Relaxed surfaces of Pt5SbSi (P4/mmm)

Miller indices refer to the conventional cell with roughly a = 4.0 Å, c = 6.9 Å. A slab's termination, or an adsorbate's site, needn't be the most stable one. Unless it was free, the lattice is the bulk crystal's, which may come from another functional.

A (102) slab (40 Pt, 8 Sb and 8 Si atoms), relaxed in r2SCAN:
56
Lattice="7.9219 0 0 0 10.7037 0 0 0 24.9348" pbc="T T F"
Sb 1.98 9.453 7.431
Sb 5.941 6.418 7.525
Pt 1.98 1.424 7.646
Pt 5.941 1.435 7.656
Si 0.017 2.442 8.496
Si 3.944 2.442 8.496
Pt 4.001 4.952 8.502
Pt 7.882 4.952 8.502
Pt 3.991 7.818 8.555
Pt 7.892 7.818 8.555
Pt 4.021 10.602 8.8
Pt 7.862 10.602 8.8
Pt 5.941 3.384 9.526
Sb 1.98 6.332 9.617
Pt 1.98 3.382 9.681
Pt 1.98 9.157 10.133
Pt 5.941 9.18 10.101
Pt 4.012 1.891 10.905
Pt 7.871 1.891 10.905
Pt 4.306 4.821 11.21
Pt 7.577 4.821 11.21
Si 4.041 10.174 11.196
Si 7.842 10.174 11.196
Pt 4.02 7.72 11.385
Pt 7.863 7.72 11.385
Pt 1.98 0.365 12.141
Sb 1.98 3.496 12.333
Pt 1.98 6.178 12.408
Pt 5.941 0.572 12.527
Sb 5.941 3.253 12.602
Pt 5.941 6.385 12.793
Pt 0.059 9.734 13.55
Pt 3.902 9.734 13.55
Pt 0.345 1.929 13.724
Pt 3.616 1.929 13.724
Si 0.08 7.28 13.739
Si 3.881 7.28 13.739
Pt 0.051 4.859 14.03
Pt 3.91 4.859 14.03
Pt 1.98 8.274 14.834
Pt 5.941 8.297 14.802
Sb 5.941 0.418 15.318
Pt 5.941 3.368 15.254
Pt 1.98 3.366 15.409
Pt 0.06 6.852 16.134
Pt 3.901 6.852 16.134
Pt 0.04 1.798 16.432
Pt 3.921 1.798 16.432
Si 3.978 4.307 16.439
Si 7.905 4.307 16.439
Pt 0.03 9.635 16.379
Pt 3.931 9.635 16.379
Pt 1.98 5.315 17.279
Pt 5.941 5.326 17.289
Sb 1.98 0.332 17.41
Sb 5.941 8.001 17.504

A (102) slab (20 Pt, 4 Sb and 4 Si atoms), relaxed in r2SCAN with the first 11 atoms held:
28
Lattice="3.9609 0 0 0 10.7037 0 0 0 24.6686" pbc="T T F"
Pt 0 1.923 10.869
Pt 0 4.841 11.136
Si 0 10.193 11.136
Pt 0 7.758 11.402
Pt 1.98 0.457 12.201
Sb 1.98 3.375 12.467
Pt 1.98 6.293 12.734
Pt 0 9.695 13.533
Pt 0 1.909 13.799
Si 0 7.261 13.799
Pt 0 4.827 14.065
Sb 1.98 9.39 7.302
Pt 1.98 1.386 7.593
Pt 0 4.912 8.322
Si 0 2.444 8.426
Pt 0 7.8 8.42
Pt 0 10.622 8.747
Pt 1.98 3.366 9.502
Sb 1.98 6.251 9.451
Pt 1.98 9.188 10.099
Pt 1.98 8.327 14.858
Pt 1.98 3.331 15.301
Pt 0 6.941 16.135
Pt 0 9.644 16.296
Si 0 4.367 16.426
Pt 0 1.897 16.513
Sb 1.98 0.332 17.128
Pt 1.98 5.386 17.197

A (001) slab (20 Pt, 4 Sb and 4 Si atoms), relaxed in r2SCAN:
28
Lattice="3.9609 0 0 0 7.9219 0 0 0 28.6763" pbc="T T F"
Sb 1.98 6.067 7.398
Pt 0 7.853 7.367
Pt 0 1.968 9.24
Pt 1.98 3.941 9.196
Pt 1.98 0.062 9.351
Pt 0 5.922 9.35
Si 0 3.916 10.646
Si 0 0.05 10.762
Pt 1.98 3.97 12.147
Pt 1.98 0.031 12.204
Pt 0 2.02 12.198
Pt 0 5.929 12.177
Pt 0 3.884 14.342
Sb 1.98 5.88 14.306
Pt 0 7.845 14.335
Sb 1.98 1.919 14.371
Pt 1.98 0.009 16.529
Pt 0 1.968 16.499
Pt 1.98 3.992 16.473
Pt 0 5.981 16.478
Si 0 4.011 17.914
Si 0 7.877 18.031
Pt 0 1.961 19.326
Pt 1.98 4.023 19.325
Pt 0 5.929 19.436
Pt 1.98 7.902 19.481
Sb 1.98 2.106 21.279
Pt 0 3.892 21.309

A (101) slab (40 Pt, 8 Sb and 8 Si atoms), relaxed in r2SCAN with the first 18 atoms held:
56
Lattice="7.9219 0 0 3.9609 8.216 0 0 0 27.8142" pbc="T T F"
Pt 5.941 5.711 11.999
Pt 9.902 5.711 11.999
Pt 3.961 0.973 12.345
Pt 7.922 0.973 12.345
Pt 3.961 3.819 13.04
Pt 7.922 3.819 13.04
Pt 3.961 6.666 13.734
Pt 7.922 6.666 13.734
Pt 1.98 1.927 14.08
Pt 5.941 1.927 14.08
Si 3.961 0.666 14.775
Si 7.922 0.666 14.775
Sb 5.941 4.774 14.775
Sb 9.902 4.774 14.775
Pt 5.941 7.62 15.469
Pt 9.902 7.62 15.469
Pt 3.961 2.882 15.816
Pt 7.922 2.882 15.816
Pt 5.941 6.211 7.372
Pt 9.902 6.211 7.373
Sb 1.98 0.656 7.864
Sb 5.941 0.66 7.859
Si 3.961 4.969 7.877
Si 7.921 4.969 7.877
Pt 5.941 3.695 8.449
Pt 1.98 3.708 8.487
Pt 3.961 7.259 8.926
Pt 7.922 7.259 8.926
Pt 3.965 1.911 9.311
Pt 7.918 1.911 9.311
Pt 3.971 4.695 10.315
Pt 7.912 4.695 10.315
Pt 1.98 0.074 10.603
Pt 5.941 0.07 10.601
Sb 1.98 2.847 11.158
Sb 5.941 2.842 11.163
Si 3.96 6.97 11.323
Si 7.922 6.97 11.323
Pt 3.794 5.82 16.593
Pt 8.089 5.82 16.593
Pt 3.915 0.335 17.136
Pt 7.968 0.335 17.136
Pt 5.941 3.974 17.405
Pt 1.98 3.807 17.559
Si 4.055 2.566 18.157
Si 7.828 2.566 18.157
Pt 5.941 0.944 18.815
Pt 1.98 1.282 18.785
Sb 9.902 6.353 18.84
Pt 4.101 4.73 19.252
Pt 7.782 4.73 19.252
Pt 4.265 7.505 19.646
Pt 7.618 7.505 19.646
Pt 4.038 1.968 20.34
Pt 7.845 1.968 20.34
Sb 5.941 5.822 20.755

A (112) slab (25 Pt, 5 Sb and 5 Si atoms), relaxed in r2SCAN:
35
Lattice="5.6016 0 0 0 9.1209 0 0 0 23.5632" pbc="T T F"
Si 2.801 1.179 7.341
Pt 1.377 3.236 7.269
Pt 4.224 3.236 7.269
Sb 2.801 5.749 7.315
Pt 0 5.769 7.281
Pt 1.423 8.237 7.597
Pt 4.179 8.237 7.597
Pt 1.399 1.386 9.311
Pt 4.202 1.386 9.311
Sb 0 3.979 9.47
Si 0 8.486 9.498
Pt 2.801 3.934 9.736
Pt 1.4 6.432 9.802
Pt 4.201 6.432 9.802
Pt 1.395 8.789 11.464
Pt 4.206 8.789 11.464
Pt 0 2.24 11.782
Sb 2.801 2.24 11.782
Si 2.801 6.801 11.782
Pt 1.395 4.813 12.099
Pt 4.206 4.813 12.099
Pt 2.801 0.547 13.827
Pt 1.4 7.17 13.761
Pt 4.201 7.17 13.761
Sb 0 0.502 14.093
Si 0 5.116 14.065
Pt 1.399 3.095 14.252
Pt 4.202 3.095 14.252
Pt 1.423 5.365 15.966
Pt 4.179 5.365 15.966
Si 2.801 3.302 16.222
Sb 2.801 7.853 16.248
Pt 1.377 1.245 16.295
Pt 4.224 1.245 16.295
Pt 0 7.833 16.282
